Relaxed structures from a DFT study of a stack of MoSe2, MoSe2 and WSe2 (bottom to top) in AbA BcB AbA stacking; sites lettered from the bottom, anions in capitals, strained to a common lattice

They can include metastable forms, forms that only their symmetry keeps from distorting, and reference structures, such as a clean host or a free molecule. Many lattices were held, and may come from another functional.

A free-standing sheet (2 Mo, 6 Se and 1 W atoms), relaxed in r2SCAN+rVV10:
9
Lattice="2.8601 -1.6513 0 2.8601 1.6513 0 0 0 31" pbc="T T F"
Se 0 0 7.259
Mo 1.907 0 8.919
Se 0 0 10.581
Se 1.907 0 13.829
Mo 3.813 0 15.49
Se 1.907 0 17.151
Se 0 0 20.409
W 1.907 0 22.078
Se 0 0 23.745

A free-standing sheet (2 Mo, 6 Se and 1 W atoms), relaxed in rev-vdW-DF2:
9
Lattice="2.8541 -1.6478 0 2.8541 1.6478 0 0 0 31" pbc="T T F"
Se 0 0 7.296
Mo 1.903 0 8.973
Se 0 0 10.653
Se 1.903 0 13.807
Mo 3.805 0 15.486
Se 1.903 0 17.166
Se 0 0 20.332
W 1.903 0 22.022
Se 0 0 23.709

A free-standing sheet (2 Mo, 6 Se and 1 W atoms), relaxed in optB86b-vdW:
9
Lattice="2.8518 -1.6465 0 2.8518 1.6465 0 0 0 31" pbc="T T F"
Se 0 0 7.282
Mo 1.901 0 8.959
Se 0 0 10.64
Se 1.901 0 13.806
Mo 3.802 0 15.486
Se 1.901 0 17.165
Se 0 0 20.344
W 1.901 0 22.035
Se 0 0 23.723

A free-standing sheet (2 Mo, 6 Se and 1 W atoms), relaxed in LDA:
9
Lattice="2.812 -1.6235 0 2.812 1.6235 0 0 0 31" pbc="T T F"
Se 0 0 7.457
Mo 1.875 0 9.117
Se 0 0 10.781
Se 1.875 0 13.82
Mo 3.749 0 15.483
Se 1.875 0 17.145
Se 0 0 20.201
W 1.875 0 21.877
Se 0 0 23.549
